Relaxed structures from a DFT study of these cases:
- C on O's site with added F near the interface of amorphous SiO2 on amorphous InGaZnO4 (model 2)
- C on O's site near the interface of amorphous SiO2 on amorphous InGaZnO4 (model 2)

They can include metastable forms and reference structures, such as a clean host or a free molecule. Learned potentials proposed many of the starting structures, and made any amorphous part.

A periodic cell (CGa20In20O149Si35Zn20, charge +2), relaxed in r2SCAN:
245
Lattice="11 0 0 0 11 0 0 0 26.7144" pbc="T T T"
In 8.431 5.763 0.051
Zn 9.038 1.141 0.182
O 7.017 1.445 0.185
O 3.526 9.002 0.153
Zn 10.809 3.499 0.52
O 7.266 3.934 0.536
O 6.739 6.873 0.718
Zn 5.908 0.135 0.937
O 6.788 9.444 0.87
O 9.748 10.523 0.947
Ga 2.571 10.471 1.071
Zn 2.658 7.512 1.2
O 9.741 7.783 1.242
Zn 2.483 2.495 1.653
O 3.957 6.196 1.661
O 4.247 0.021 1.777
O 9.653 2.42 1.821
O 1.42 9.168 1.811
O 1.12 4.029 1.934
O 1.682 0.822 2.139
O 9.128 5.293 2.069
In 8.476 9.181 2.197
Zn 10.668 0.67 2.289
Zn 10.729 6.543 2.283
In 7.911 3.389 2.545
In 5.742 6.589 2.533
O 1.493 6.803 2.931
O 3.552 3.243 3.021
In 2.83 5.169 3.112
O 6.671 1.971 3.409
O 7.471 7.597 3.423
Ga 4.576 10.246 3.445
O 8.916 10.749 3.481
In 10.998 3.481 3.576
O 6.78 5.023 3.607
Ga 1.618 8.578 3.589
O 3.506 8.756 3.733
Ga 8.511 5.953 3.781
O 6.364 10.146 3.755
Zn 4.888 2.366 4.06
Zn 2.005 0.877 4.238
O 0.222 1.571 4.225
O 9.184 4.016 4.371
O 4.468 6.195 4.372
O 10.055 6.763 4.388
O 3.898 0.599 4.513
Ga 7.399 0.597 4.455
O 0.936 10.001 4.717
Zn 10.169 0.036 4.919
O 1.526 4.556 4.986
Zn 6.885 8.615 5.074
Ga 5.778 5.11 5.3
Ga 3.791 7.647 5.379
O 1.806 7.656 5.506
O 8.773 1.167 5.687
O 4.582 3.638 5.654
In 0.278 6.084 5.914
O 5.045 8.959 5.961
O 6.228 1.021 6.142
Ga 2.767 3.638 6.114
O 6.661 6.692 6.13
O 8.107 9.569 6.211
O 2.357 1.815 6.282
O 7.106 4.191 6.345
In 9.048 3.133 6.357
Ga 1.37 9.228 6.411
In 4.434 0.025 6.508
O 9.611 5.191 6.999
O 3.942 6.68 7.003
Zn 6.121 2.729 7.219
Ga 7.816 5.755 7.271
O 2.756 9.981 7.287
Zn 7.76 0.384 7.35
C 10.752 9.75 7.436
O 10.725 0.019 7.511
Ga 1.006 1.572 7.507
O 10.862 2.964 7.458
Zn 5.582 7.686 7.483
Ga 8.909 8.94 7.718
O 2.562 4.256 7.854
O 7.993 2.264 8.116
O 0.914 6.377 8.073
O 8.484 7.278 8.285
Ga 2.895 6.081 8.355
O 4.691 0.455 8.567
Zn 10.911 4.589 8.569
O 5.282 3.141 8.897
O 8.125 10.136 8.948
Zn 3.274 2.821 8.981
O 7.159 5.298 9.005
O 5.396 8.521 9.123
O 1.776 1.504 9.15
In 3.65 9.694 9.189
Ga 0.691 7.741 9.511
O 2.566 7.728 9.572
Ga 8.597 2.665 9.798
O 4.085 5.735 9.804
Ga 5.63 4.698 9.869
Ga 8.682 6.154 9.857
O 0.364 9.534 10
O 9.98 1.485 10.117
O 9.48 4.369 10.096
Zn 9.641 10.576 10.181
In 5.308 1.386 10.354
O 10.344 6.954 10.394
In 6.902 8.941 10.463
Ga 0.681 2.013 10.552
O 3.746 2.688 10.883
O 1.059 3.822 10.868
O 3.405 10.562 11.034
O 7.318 2.13 11.063
Ga 3.718 7.051 11.186
O 7.854 7.113 11.196
O 5.977 10.652 11.357
Ga 2.745 3.907 11.734
O 5.929 4.763 11.683
O 8.63 9.713 11.655
In 1.505 10.108 11.72
Zn 10.598 4.704 11.93
O 5.289 7.893 11.922
O 0.886 1.097 12.11
O 3.016 5.67 12.298
O 2.656 8.242 12.255
In 9.607 7.923 12.365
In 7.467 0.356 12.594
Zn 6.927 3.396 12.621
In 6.669 6.384 12.814
In 4.318 9.682 12.8
O 10.765 6.293 12.947
Zn 1.465 7.026 13.227
O 0.279 9.087 13.273
O 6.134 1.921 13.518
O 2.576 3.396 13.481
O 8.076 4.739 13.489
O 10.332 3.483 13.601
O 8.978 0.761 13.825
O 2.433 10.473 13.785
In 0.908 2.105 13.923
O 8.117 7.555 13.881
O 5.655 10.54 14.148
In 3.446 5.054 14.344
O 5.264 6.209 14.431
Si 1.117 9.857 14.477
Si 9.162 4.124 14.567
Si 5.591 1.046 14.787
O 0.151 0.078 14.977
Si 9.502 0.012 15.129
O 2.151 6.497 15.113
O 4.111 1.5 15.256
O 8.918 9.526 15.287
O 8.291 3.052 15.416
Si 8.135 8.129 15.399
O 4.002 8.244 15.595
O 9.817 5.067 15.73
Si 5.272 7.236 15.728
O 1.404 8.907 15.737
O 1.608 2.458 15.767
O 6.57 8.154 15.839
O 6.585 1.196 16.064
Si 2.502 7.776 16.073
Si 3.132 2.388 16.175
O 3.862 3.955 16.186
O 9.177 0.81 16.482
Si 7.985 1.896 16.499
O 8.88 7.295 16.539
O 5.034 6.22 16.964
Si 9.387 5.867 17.082
Si 4.627 4.736 17.458
O 2.54 7.548 17.65
O 3.156 1.919 17.702
O 5.909 3.898 17.872
O 8.204 5.111 17.885
O 7.994 2.465 18.003
O 10.558 6.157 18.156
O 0.733 0.763 18.424
Si 7.398 3.866 18.518
O 3.605 4.816 18.673
Si 1.997 1.755 18.814
Si 2.558 7.918 19.23
O 1.374 3.178 19.259
O 9.847 9.761 19.256
O 2.975 9.45 19.506
Si 10.832 0.037 19.576
Si 10.834 6.535 19.719
O 1.108 7.519 19.794
O 2.86 1.079 20.011
O 3.629 7.027 20.03
O 7.375 3.9 20.125
Si 3.764 5.435 20.174
O 9.895 1.119 20.362
O 9.653 7.407 20.426
O 0.091 5.133 20.51
Si 9.257 8.97 20.592
Si 2.526 10.601 20.565
Si 1.226 3.98 20.657
O 0.928 10.498 20.656
O 5.222 5.203 20.753
O 7.662 9.036 20.945
O 2.616 4.726 21.051
Si 6.486 4.441 21.367
Si 9.363 0.566 21.799
O 0.949 2.846 21.78
O 9.78 9.951 21.839
O 7.74 0.524 21.904
O 3.147 10.486 22.026
O 5.912 3.213 22.246
Si 7.204 9.995 22.2
O 7.319 5.479 22.25
O 5.612 9.862 22.302
O 10.02 1.477 22.962
Si 4.384 10.602 23.029
Si 0.443 2.231 23.169
O 4.878 1.089 23.411
O 9.609 4.95 23.378
O 8.837 7.378 23.354
Si 8.259 5.861 23.498
Si 5.335 2.612 23.604
O 7.793 9.693 23.696
O 1.386 1.187 24.009
O 0.465 3.441 24.236
O 3.989 3.372 24.171
O 0.938 5.982 24.249
Si 8.86 8.657 24.341
O 3.898 9.914 24.405
Si 10.777 4.868 24.459
O 6.481 2.793 24.759
O 3.199 7.334 24.793
O 10.292 9.194 24.795
O 7.562 5.614 24.91
Si 2.046 6.348 25.365
O 5.571 8.264 25.437
Si 3.998 8.632 25.361
Si 1.232 1.231 25.627
Si 3.483 3.514 25.69
O 8.173 8.164 25.767
O 2.744 4.936 25.904
O 10.252 4.898 26.023
O 10.818 1.79 26.204
O 2.415 2.326 26.231
O 1.545 10.771 26.251
Si 6.383 2.897 26.37
Si 6.745 8.212 26.506
O 1.288 7.122 26.578
O 4.773 3.172 26.672
In 10.991 9.004 26.706

A periodic cell (CGa20In20O149Si35Zn20, charge +3, net moment 1 μB), relaxed in r2SCAN:
245
Lattice="11 0 0 0 11 0 0 0 26.7144" pbc="T T T"
In 8.427 5.754 0.043
In 0.022 8.995 -0.001
O 3.597 9.009 0.118
Zn 9.082 1.119 0.206
O 7.051 1.425 0.179
Zn 10.815 3.492 0.523
O 7.291 3.914 0.52
O 6.734 6.864 0.735
Zn 5.926 0.116 0.9
O 6.815 9.427 0.903
Ga 2.619 10.467 1.041
O 9.778 10.508 0.993
Zn 2.743 7.506 1.117
O 9.8 7.787 1.28
Zn 2.46 2.492 1.637
O 3.963 6.197 1.703
O 1.526 9.095 1.734
O 4.292 10.971 1.792
O 9.677 2.412 1.86
O 1.115 4.038 1.953
O 1.688 0.797 2.115
O 9.116 5.303 2.068
In 8.521 9.171 2.228
Zn 10.753 6.514 2.302
Zn 10.634 0.61 2.419
In 7.931 3.417 2.528
In 5.746 6.632 2.569
O 3.52 3.209 3.041
In 2.842 5.151 3.132
O 1.471 6.757 3.091
O 6.696 1.972 3.371
O 7.48 7.62 3.449
Ga 1.697 8.552 3.501
Ga 4.632 10.208 3.464
In 0.006 3.394 3.577
O 6.785 5.04 3.622
O 9 10.72 3.56
Ga 8.511 5.969 3.777
O 3.569 8.702 3.771
O 6.418 10.143 3.835
Zn 4.913 2.344 4.009
Zn 2.017 0.812 4.144
O 0.215 1.502 4.283
Ga 7.454 0.622 4.394
O 9.218 4.036 4.375
O 4.464 6.2 4.419
O 10.028 6.782 4.41
O 3.928 0.58 4.478
O 1.059 9.957 4.518
O 1.57 4.488 5.015
Zn 6.979 8.643 5.157
Zn 10.111 10.966 5.173
Ga 5.79 5.137 5.31
Ga 3.779 7.659 5.453
O 4.642 3.593 5.626
O 8.682 1.246 5.692
In 0.33 6.07 5.831
O 1.757 7.714 5.76
Ga 2.809 3.462 6.038
O 5.065 8.972 6.008
O 6.178 1.042 6.238
O 6.716 6.76 6.154
O 8.37 9.573 6.226
O 2.418 1.657 6.3
In 9.067 3.184 6.342
Ga 1.391 9.491 6.285
O 7.128 4.265 6.37
In 4.379 0.073 6.507
O 0.107 10.703 6.927
O 9.699 5.222 7.049
O 4.026 6.606 7.031
Zn 6.105 2.799 7.218
Zn 7.739 0.484 7.338
Ga 7.878 5.811 7.266
O 2.809 9.902 7.32
Ga 0.925 1.349 7.401
O 10.898 2.858 7.387
Zn 5.596 7.715 7.513
O 2.763 3.947 7.822
Ga 8.933 9.049 7.84
O 8.018 2.37 8.125
O 1.156 6.027 8.168
Ga 3.069 5.702 8.25
O 8.547 7.342 8.284
O 4.511 0.653 8.636
Zn 10.976 4.405 8.558
Zn 3.33 2.383 8.856
C 10.837 9.229 8.858
O 5.397 3.191 8.972
O 7.197 5.395 9.024
O 8.044 10.272 8.951
O 1.644 1.294 9.105
O 5.402 8.643 9.11
In 3.645 9.78 9.234
Ga 0.851 7.421 9.326
Ga 8.538 2.883 9.793
O 4.086 5.795 9.806
O 2.509 7.976 9.83
O 0.033 9.998 9.772
Ga 5.664 4.771 9.876
Ga 8.74 6.265 9.85
O 9.927 1.709 10.124
O 9.516 4.515 10.108
O 10.388 7.219 10.35
Zn 9.178 0.031 10.378
In 5.403 1.509 10.413
Ga 0.697 2.004 10.497
In 6.825 8.966 10.538
O 3.658 2.602 10.811
O 1.05 3.82 10.802
O 7.366 2.197 11.102
O 3.411 10.538 11.133
Ga 3.654 7.127 11.215
O 7.884 7.17 11.212
O 5.962 10.728 11.394
Ga 2.76 3.915 11.634
O 5.924 4.783 11.7
O 8.557 9.778 11.69
In 1.564 10.145 11.838
Zn 10.607 4.678 11.936
O 5.283 7.929 11.923
O 0.81 1.087 12.077
O 2.977 5.682 12.251
In 9.598 7.984 12.388
O 2.684 8.262 12.479
Zn 6.956 3.425 12.658
In 7.36 0.328 12.781
In 6.681 6.396 12.819
O 10.76 6.328 12.866
In 4.3 9.667 12.932
O 0.223 9.199 13.23
Zn 1.464 6.961 13.271
O 2.59 3.388 13.388
O 8.092 4.77 13.5
O 6.078 1.987 13.556
O 10.348 3.516 13.602
O 8.972 0.796 13.85
In 0.925 2.118 13.885
O 8.109 7.586 13.88
O 2.377 10.553 13.868
O 5.662 10.605 14.204
In 3.46 5.013 14.303
O 5.253 6.204 14.408
Si 1.06 9.88 14.515
Si 9.18 4.154 14.58
Si 5.544 1.13 14.843
O 0.111 0.084 15.058
O 2.157 6.427 15.124
Si 9.465 0.045 15.172
O 4.047 1.517 15.271
O 8.851 9.568 15.27
O 8.315 3.071 15.418
Si 8.107 8.152 15.406
O 3.965 8.242 15.534
O 1.575 2.54 15.727
O 9.82 5.114 15.729
Si 5.239 7.235 15.705
O 1.335 8.819 15.675
O 6.535 8.159 15.814
O 6.54 1.298 16.105
Si 2.479 7.739 16.05
Si 3.08 2.428 16.191
O 3.849 3.968 16.185
O 9.112 0.819 16.526
Si 7.969 1.954 16.533
O 8.879 7.34 16.535
O 4.993 6.239 16.947
Si 9.381 5.909 17.087
Si 4.606 4.755 17.463
O 2.535 7.572 17.628
O 3.094 1.942 17.702
O 5.902 3.935 17.865
O 8.174 5.171 17.863
O 8.005 2.534 18.024
O 10.549 6.182 18.16
O 0.698 0.787 18.433
Si 7.386 3.931 18.528
O 3.593 4.827 18.681
Si 1.957 1.776 18.837
Si 2.555 7.938 19.216
O 1.349 3.203 19.275
O 9.831 9.774 19.266
O 2.966 9.473 19.476
Si 10.813 0.048 19.592
Si 10.831 6.554 19.727
O 1.109 7.534 19.78
O 2.84 1.097 20.012
O 3.63 7.048 20.008
O 7.372 3.967 20.127
Si 3.753 5.458 20.183
O 9.884 1.129 20.387
O 9.655 7.421 20.437
O 0.077 5.155 20.519
Si 9.256 8.981 20.609
Si 2.519 10.61 20.555
Si 1.211 4.003 20.676
O 0.923 10.501 20.652
O 5.206 5.227 20.772
O 7.666 9.035 20.964
O 2.6 4.758 21.058
Si 6.482 4.48 21.381
Si 9.36 0.572 21.826
O 0.941 2.869 21.797
O 7.74 0.522 21.939
O 9.785 9.958 21.855
O 3.155 10.482 22.006
O 5.931 3.232 22.245
Si 7.21 9.988 22.224
O 7.321 5.517 22.258
O 5.619 9.847 22.298
O 10.024 1.482 22.984
Si 4.393 10.601 23.006
Si 0.445 2.237 23.184
O 4.89 1.088 23.378
O 9.613 4.948 23.392
O 8.871 7.379 23.381
Si 8.269 5.87 23.507
Si 5.355 2.605 23.592
O 7.795 9.679 23.722
O 1.398 1.192 24.01
O 4.01 3.359 24.169
O 0.96 5.97 24.245
O 0.467 3.438 24.26
Si 8.877 8.658 24.367
O 3.913 9.905 24.379
Si 10.786 4.869 24.469
O 6.501 2.768 24.748
O 3.243 7.314 24.786
O 10.301 9.217 24.818
O 7.555 5.616 24.911
Si 2.08 6.329 25.35
Si 4.048 8.622 25.325
O 5.625 8.271 25.419
Si 1.248 1.224 25.628
Si 3.511 3.498 25.689
O 8.209 8.147 25.802
O 2.78 4.924 25.904
O 10.264 4.906 26.036
O 10.837 1.781 26.219
O 2.433 2.319 26.236
O 1.573 10.762 26.238
Si 6.41 2.872 26.358
Si 6.768 8.204 26.524
O 1.328 7.097 26.572
O 4.8 3.146 26.671

A periodic cell (CGa20In20O149Si35Zn20, charge +3, net moment 1 μB), relaxed in r2SCAN:
245
Lattice="11 0 0 0 11 0 0 0 26.7144" pbc="T T T"
O 4.922 3.263 0.002
O 3.899 9.079 0.148
Zn 10.529 3.309 0.413
O 6.655 1.162 0.522
O 7.487 3.581 0.497
O 6.804 6.684 0.613
O 7.063 9.247 0.873
O 9.825 10.449 0.947
Zn 5.697 10.532 0.888
Ga 2.744 10.484 1.096
Zn 2.855 7.578 1.158
Zn 8.373 0.747 1.329
O 10.096 7.688 1.267
Zn 0.068 0.785 1.445
Zn 2.427 2.841 1.394
Zn 0.171 6.08 1.428
O 0.883 4.117 1.696
O 4.029 6.216 1.659
O 1.634 9.126 1.68
O 9.631 2.268 1.921
O 1.888 0.996 1.986
O 9.156 5.247 1.975
O 4.293 10.731 2.091
In 8.91 9.042 2.304
In 5.865 6.624 2.48
In 7.983 3.445 2.659
O 1.439 6.709 2.866
O 3.21 3.339 3.074
O 8.325 10.936 3.211
O 7.624 7.654 3.331
In 3.01 5.441 3.383
Ga 1.295 8.465 3.444
O 6.574 2.136 3.497
In 0.179 3.555 3.563
O 6.939 5.109 3.605
Ga 8.702 6.03 3.656
O 10.688 9.482 3.778
Ga 4.376 10.187 3.84
Zn 2.204 1.333 3.936
Zn 4.801 2.632 3.926
Zn 9.944 0.479 4.225
O 4.668 6.401 4.257
O 2.948 9.081 4.254
O 0.416 1.682 4.368
O 9.387 4.153 4.389
O 3.923 0.856 4.541
O 6.069 10.028 4.5
Ga 7.093 0.695 4.575
O 9.753 6.909 4.885
O 1.538 4.653 5.037
Zn 7.103 8.462 5.077
Ga 5.795 5.294 5.234
O 8.666 1.295 5.537
O 4.535 3.866 5.51
O 1.076 7.765 5.473
Ga 10.349 8.727 5.461
In 0.16 5.916 6.136
Ga 2.715 8.502 6.083
O 8.611 9.21 6.069
Ga 2.815 3.844 6.205
O 6.495 6.917 6.232
O 6.219 1.181 6.346
O 7.048 4.384 6.333
In 9.036 3.314 6.354
O 2.512 2.009 6.487
In 4.226 0.625 6.631
C 0.352 10.172 6.665
O 3.503 6.969 6.846
O 4.095 9.54 6.872
O 1.599 10.05 6.859
O 10.793 0.279 7.018
Zn 7.966 0.604 7.337
Zn 6.209 2.936 7.349
O 10.95 3.266 7.315
O 9.414 5.308 7.259
Ga 0.931 1.74 7.45
Ga 7.639 5.909 7.391
Zn 5.219 7.871 7.371
O 2.737 4.407 7.932
Ga 8.996 8.868 7.873
O 8.076 2.452 8.101
O 0.822 6.266 8.179
Ga 2.77 6.261 8.39
O 8.085 7.44 8.516
O 4.266 0.718 8.692
O 8.242 10.307 8.732
Zn 10.881 4.612 8.817
Zn 3.219 2.796 8.975
O 5.253 3.197 8.963
O 1.601 1.638 9.138
O 7.088 5.252 9.092
O 5.361 8.556 9.134
O 2.352 8.034 9.232
In 3.644 9.746 9.151
Ga 0.479 7.984 9.305
O 4.051 5.972 9.803
Ga 8.492 2.781 9.865
Ga 5.508 4.757 9.943
Ga 8.608 6.176 9.918
O 0.284 9.715 10.064
O 9.865 1.592 10.168
O 9.4 4.428 10.236
Zn 9.597 10.677 10.16
O 10.237 7.113 10.312
In 5.156 1.417 10.489
In 6.854 8.848 10.485
Ga 0.583 2.056 10.594
O 3.679 2.821 10.9
O 0.958 3.886 10.869
O 3.417 10.637 11.047
O 7.208 2.182 11.069
Ga 3.818 7.032 11.332
O 7.812 7.073 11.305
O 5.969 10.655 11.297
O 8.557 9.711 11.557
In 1.499 10.159 11.699
Ga 2.616 3.949 11.781
O 5.815 4.832 11.758
Zn 10.495 4.685 12.018
O 5.327 7.924 12.036
O 0.87 1.144 12.135
O 2.651 8.255 12.122
In 9.592 7.96 12.337
O 3.003 5.683 12.358
In 7.433 0.354 12.562
Zn 6.835 3.431 12.637
In 4.3 9.716 12.794
O 10.748 6.325 12.888
In 6.682 6.379 12.94
Zn 1.448 7.058 13.166
O 0.299 9.061 13.267
O 6.122 1.911 13.514
O 2.471 3.432 13.521
O 8.04 4.716 13.528
O 10.281 3.449 13.629
O 8.942 0.677 13.814
O 2.434 10.448 13.771
O 8.153 7.558 13.929
In 0.868 2.094 13.984
O 5.648 10.54 14.133
In 3.398 5.051 14.403
O 5.236 6.186 14.507
Si 1.116 9.844 14.473
Si 9.127 4.098 14.604
Si 5.592 1.037 14.791
O 0.143 0.072 14.942
O 2.114 6.544 15.066
Si 9.495 10.971 15.129
O 4.121 1.536 15.239
O 8.955 9.485 15.365
O 8.272 3.027 15.454
Si 8.144 8.102 15.456
O 3.987 8.254 15.628
O 9.824 5.052 15.726
O 1.607 2.41 15.822
Si 5.247 7.239 15.787
O 1.401 8.938 15.764
O 6.567 8.13 15.871
O 6.593 1.14 16.063
Si 2.478 7.78 16.073
Si 3.136 2.368 16.206
O 3.796 3.967 16.25
O 9.201 0.793 16.471
Si 7.984 1.845 16.515
O 8.85 7.243 16.601
O 4.955 6.246 17.036
Si 9.459 5.842 17.104
O 6.092 3.93 17.516
Si 4.707 4.703 17.454
O 2.499 7.465 17.634
O 3.231 1.841 17.709
O 8.009 2.384 18.029
O 8.386 5.035 17.998
O 10.686 6.178 18.101
O 0.81 0.712 18.441
Si 7.429 3.825 18.439
Si 2.089 1.678 18.838
O 3.948 4.582 18.846
Si 2.643 7.809 19.213
O 9.923 9.714 19.25
O 1.489 3.11 19.277
O 3.053 9.347 19.467
Si 10.917 10.975 19.585
Si 10.92 6.469 19.691
O 3.783 6.925 19.925
O 1.24 7.379 19.87
O 2.948 0.976 20.024
O 7.125 3.859 20.002
Si 3.87 5.36 20.275
O 9.999 1.047 20.41
O 0.076 5.03 20.441
O 9.749 7.348 20.393
Si 2.611 10.483 20.541
Si 1.258 3.94 20.643
Si 9.357 8.903 20.579
O 1.015 10.396 20.643
O 7.768 8.958 20.944
O 2.592 4.764 21.046
O 5.163 5.148 21.178
Si 6.565 4.408 21.403
Si 9.485 0.472 21.844
O 1.003 2.84 21.806
O 9.889 9.853 21.85
O 7.866 0.426 21.985
O 7.597 5.461 22.026
O 3.244 10.305 21.995
Si 7.335 9.887 22.224
O 5.742 9.773 22.296
O 6.328 3.162 22.402
Si 4.498 10.539 22.949
O 10.159 1.369 23.009
O 4.909 1.074 23.192
Si 0.551 2.172 23.183
O 9.783 4.835 23.331
O 9.057 7.251 23.319
Si 8.43 5.752 23.363
Si 5.556 2.476 23.607
O 7.913 9.514 23.711
O 1.569 1.152 23.97
O 4.279 3.374 24.136
O 0.562 3.342 24.314
O 1.086 5.911 24.261
Si 9.035 8.516 24.314
Si 10.914 4.801 24.447
O 4.099 9.918 24.39
O 7.603 5.422 24.697
O 3.321 7.377 24.837
O 10.461 9.091 24.753
O 6.558 2.341 24.894
Si 2.219 6.303 25.341
Si 4.236 8.631 25.325
O 5.797 8.209 25.38
Si 1.516 1.206 25.584
Si 3.729 3.531 25.623
O 8.393 7.922 25.739
O 2.958 4.923 25.842
O 10.319 4.886 26.003
O 2.686 2.321 26.133
O 1.83 10.735 26.205
O 0.177 1.684 26.355
Si 6.413 2.596 26.482
Si 6.964 8.066 26.468
In 8.342 5.466 26.595
O 1.448 6.988 26.61
In 0.115 8.955 26.656

A periodic cell (CGa20In20O149Si35Zn20, charge +3, net moment 1 μB), relaxed in r2SCAN:
245
Lattice="11 0 0 0 11 0 0 0 26.7144" pbc="T T T"
In 8.472 5.762 0.019
O 3.609 9.001 0.135
Zn 9.069 1.157 0.172
O 7.054 1.472 0.208
Zn 10.867 3.517 0.436
O 7.274 3.962 0.538
O 6.798 6.885 0.695
Zn 5.971 0.123 0.919
O 6.86 9.447 0.876
Ga 2.663 10.47 1.016
O 9.803 10.563 0.984
Zn 2.722 7.496 1.121
O 9.796 7.822 1.226
Zn 2.571 2.519 1.571
O 4.02 6.168 1.591
O 1.476 9.189 1.74
O 4.324 0.025 1.783
O 9.694 2.473 1.763
O 1.196 4.043 1.852
O 9.196 5.298 2.046
O 1.812 0.837 2.07
Zn 10.819 0.734 2.175
Zn 10.786 6.567 2.229
In 8.545 9.193 2.213
In 7.947 3.385 2.52
In 5.795 6.585 2.486
O 1.564 6.813 2.853
In 2.869 5.154 3.009
O 3.51 3.172 3.11
O 7.512 7.591 3.415
O 6.77 1.956 3.464
In 0.011 3.547 3.472
Ga 1.691 8.583 3.482
Ga 4.614 10.256 3.453
O 6.841 5.016 3.566
O 8.917 10.691 3.582
Ga 8.574 5.968 3.748
O 3.571 8.743 3.697
O 6.379 10.134 3.837
O 0.251 1.607 4.017
Zn 4.968 2.315 4.022
Zn 2.096 1.022 4.142
O 4.503 6.151 4.298
O 10.134 6.794 4.307
O 9.245 4.056 4.38
Ga 7.472 0.561 4.521
O 3.954 0.576 4.588
O 1.014 10.077 4.576
Zn 10.274 0.136 4.856
O 1.58 4.625 4.9
Zn 6.895 8.578 5.071
Ga 5.843 5.102 5.239
Ga 3.83 7.566 5.329
O 1.864 7.74 5.449
O 4.701 3.608 5.596
O 8.915 1.191 5.767
Ga 2.895 3.668 5.88
In 0.316 6.127 5.855
O 5.027 8.884 5.991
O 2.204 1.935 6.068
O 6.638 6.685 6.098
Ga 1.685 9.437 6.141
O 6.332 1.006 6.201
O 7.13 4.191 6.341
O 8.058 9.569 6.269
In 9.051 3.223 6.366
In 4.608 10.935 6.559
O 3.978 6.511 6.931
O 9.534 5.418 6.972
O 0.045 9.8 7.187
Zn 6.176 2.743 7.257
Ga 7.728 5.771 7.315
O 2.817 10.058 7.312
Zn 7.901 0.455 7.401
Zn 5.511 7.614 7.532
Ga 1.238 2.326 7.552
O 10.724 3.225 7.649
O 2.62 3.956 7.745
Ga 8.523 8.858 7.833
O 1.113 6.279 7.854
C 10.611 8.943 7.921
O 8.019 2.299 8.146
Ga 2.902 5.858 8.242
O 7.967 7.312 8.492
O 4.534 0.579 8.625
Zn 10.746 4.897 8.633
Zn 3.441 2.472 8.937
O 5.332 3.085 8.93
O 7.104 5.138 9.016
O 8.073 10.202 9.019
O 1.681 1.477 9.085
O 5.338 8.652 9.068
In 3.56 9.727 9.262
Ga 0.589 7.7 9.425
O 2.454 7.8 9.623
O 4.019 5.726 9.742
O 10.354 6.412 9.792
Ga 8.534 2.59 9.881
Ga 5.538 4.638 9.907
Ga 8.513 5.979 9.976
O 9.939 1.399 10.09
Zn 9.522 10.556 10.349
In 5.307 1.353 10.483
Ga 0.623 1.974 10.54
O 9.186 4.232 10.458
In 6.781 8.855 10.541
O 0.007 9.206 10.494
O 3.75 2.708 10.877
O 0.986 3.768 10.879
O 7.269 1.999 11.139
O 3.272 10.595 11.085
Ga 3.603 7.055 11.163
O 7.922 7.108 11.283
O 5.852 10.578 11.441
Ga 2.671 3.886 11.708
O 5.921 4.75 11.692
O 8.445 9.709 11.767
In 1.421 10.057 11.842
Zn 10.489 4.649 11.943
O 5.252 7.832 11.867
O 0.808 1.073 12.122
O 2.959 5.658 12.259
O 2.667 8.258 12.344
In 9.547 8.052 12.495
Zn 6.931 3.371 12.626
O 10.78 6.421 12.585
In 7.339 0.303 12.732
In 4.254 9.676 12.848
In 6.646 6.353 12.857
Zn 1.397 7.072 13.278
O 2.535 3.404 13.468
O 8.013 4.717 13.548
O 0.262 9.033 13.464
O 6.059 1.943 13.552
O 10.311 3.535 13.65
O 8.934 0.774 13.855
In 0.87 2.118 13.925
O 2.376 10.494 13.861
O 8.098 7.5 13.959
O 5.598 10.566 14.196
In 3.381 5.079 14.328
O 5.203 6.237 14.432
Si 9.121 4.133 14.617
Si 1.09 9.887 14.616
Si 5.514 1.085 14.833
O 0.098 0.11 15.044
O 2.085 6.542 15.118
Si 9.448 0.025 15.166
O 4.03 1.528 15.265
O 8.869 9.529 15.256
O 8.306 3.043 15.483
Si 8.091 8.137 15.455
O 3.96 8.255 15.616
O 9.766 5.148 15.72
Si 5.229 7.249 15.744
O 1.546 2.517 15.77
O 6.521 8.179 15.854
O 1.401 8.968 15.889
O 6.513 1.245 16.1
Si 2.472 7.787 16.126
Si 3.068 2.436 16.186
O 3.812 3.995 16.191
O 9.082 0.765 16.537
Si 7.933 1.894 16.553
O 8.839 7.35 16.623
O 5.019 6.23 16.975
Si 9.356 5.902 17.109
Si 4.599 4.751 17.47
O 3.116 1.95 17.703
O 2.55 7.497 17.688
O 5.883 3.908 17.868
O 8.177 5.116 17.876
O 7.954 2.466 18.051
O 10.544 6.163 18.167
O 0.71 0.775 18.425
Si 7.368 3.885 18.528
O 3.596 4.832 18.7
Si 1.969 1.77 18.822
O 1.349 3.195 19.258
Si 2.55 7.915 19.261
O 9.838 9.768 19.258
O 2.965 9.453 19.509
Si 10.82 0.043 19.581
Si 10.82 6.546 19.73
O 1.09 7.534 19.809
O 2.844 1.089 20.005
O 7.371 3.951 20.127
O 3.61 7.034 20.081
Si 3.75 5.441 20.207
O 9.886 1.125 20.371
O 9.633 7.412 20.428
O 0.074 5.146 20.521
Si 9.247 8.977 20.591
Si 2.517 10.61 20.563
Si 1.206 3.991 20.658
O 0.919 10.506 20.659
O 5.2 5.207 20.799
O 7.653 9.044 20.939
O 2.596 4.724 21.07
Si 6.498 4.479 21.379
Si 9.355 0.571 21.806
O 0.923 2.848 21.769
O 9.77 9.954 21.843
O 7.734 0.532 21.913
O 3.143 10.508 22.025
O 7.333 5.536 22.24
Si 7.199 10.001 22.194
O 5.982 3.225 22.258
O 5.608 9.869 22.286
O 10.014 1.473 22.977
Si 4.391 10.621 23.012
Si 0.437 2.231 23.158
O 9.637 4.968 23.343
O 4.896 1.104 23.4
O 8.901 7.4 23.351
Si 8.295 5.892 23.476
Si 5.378 2.618 23.594
O 7.786 9.69 23.692
O 1.406 1.193 23.977
O 4.04 3.401 24.148
O 0.471 3.441 24.231
O 0.988 5.987 24.193
Si 8.896 8.691 24.321
Si 10.813 4.888 24.413
O 3.927 9.928 24.397
O 6.508 2.786 24.769
O 3.268 7.336 24.77
O 10.311 9.275 24.779
O 7.599 5.629 24.888
Si 2.088 6.362 25.313
Si 4.064 8.637 25.33
O 5.641 8.291 25.418
Si 1.28 1.225 25.591
Si 3.517 3.534 25.655
O 8.239 8.177 25.758
O 2.768 4.948 25.875
O 10.3 4.939 25.985
O 10.873 1.772 26.205
O 2.458 2.334 26.185
O 1.61 10.769 26.212
Si 6.404 2.912 26.372
O 1.328 7.147 26.52
Si 6.811 8.229 26.491
O 4.788 3.188 26.673
In 0.032 9.036 26.673
